Relaxed structures: P42/mnm MgF2(100) on Pnnm PtO2(100)

1 cell of MgF2(100) on 1 of PtO2(100), with [001] along [001]; the film is strained by +4.2% and −1.3% in the plane and −1.0% along its normal. The learned potential PET-MAD placed the film on the substrate, for up to three pairs of terminations. DFT then relaxed up to 6 Å on each side of the interface, with the rest of the substrate held and the rest of the film rigid, and the same atoms of each slab alone.

The interface (16 F, 8 Mg, 20 O and 10 Pt atoms), relaxed in r2SCAN+rVV10:
54
Lattice="3.1543 0 0 0 4.5249 0 0 0 53.76" pbc="T T F"
O 0 1.444 6.715
Pt 1.574 2.271 7.561
O 3.153 3.373 8.178
O 1.578 1.1 9.154
Pt 0.001 4.524 9.795
O 1.579 3.445 10.446
O 0.002 1.188 11.408
Pt 1.577 2.262 12.053
O 0 3.347 12.683
O 1.577 1.085 13.675
Pt 0 0 14.304
O 1.577 3.44 14.933
O 0 1.178 15.926
Pt 1.577 2.262 16.555
O 0 3.347 17.184
O 1.577 1.085 18.176
Pt 0 0 18.806
O 1.577 3.44 19.435
O 0 1.178 20.427
Pt 1.577 2.262 21.056
O 0 3.347 21.686
O 1.577 1.085 22.678
Pt 0 0.002 23.299
O 1.577 3.451 23.933
O 3.154 1.182 24.913
Pt 1.577 2.256 25.546
O 3.154 3.337 26.178
O 1.576 1.064 27.14
Pt 3.154 4.492 27.747
O 1.576 3.545 28.543
F 3.153 1.262 29.329
Mg 1.576 2.307 30.103
F 3.153 3.19 30.963
F 1.576 0.948 31.527
Mg 3.153 0.031 32.388
F 1.576 3.643 33.259
F 3.153 1.384 33.804
Mg 1.576 2.291 34.682
F 3.153 3.2 35.55
F 1.576 0.932 36.08
Mg 3.153 0.029 36.952
F 1.576 3.648 37.825
F 3.153 1.387 38.351
Mg 1.576 2.291 39.224
F 3.153 3.2 40.092
F 1.576 0.932 40.622
Mg 3.153 0.029 41.494
F 1.576 3.644 42.368
F 3.152 1.379 42.913
Mg 1.575 2.291 43.784
F 3.152 3.223 44.646
F 1.577 1.026 45.273
Mg 3.151 4.484 46.113
F 1.575 3.881 47.049

The strained slab of P42/mnm MgF2(100) alone (16 F and 8 Mg atoms), relaxed in r2SCAN+rVV10:
24
Lattice="3.1543 0 0 0 4.5249 0 0 0 32" pbc="T T F"
F 3.154 1.612 7.054
Mg 1.576 2.224 7.977
F 3.153 3.291 8.819
F 1.576 0.968 9.448
Mg 3.153 0.034 10.301
F 1.576 3.644 11.17
F 3.153 1.383 11.723
Mg 1.576 2.295 12.595
F 3.153 3.203 13.463
F 1.576 0.935 13.993
Mg 3.152 0.032 14.864
F 1.576 3.652 15.738
F 3.153 1.39 16.264
Mg 1.576 2.295 17.137
F 3.153 3.203 18.005
F 1.576 0.935 18.535
Mg 3.152 0.032 19.407
F 1.576 3.648 20.281
F 3.152 1.382 20.826
Mg 1.575 2.294 21.697
F 3.152 3.227 22.559
F 1.577 1.03 23.185
Mg 3.151 4.487 24.026
F 1.575 3.885 24.962
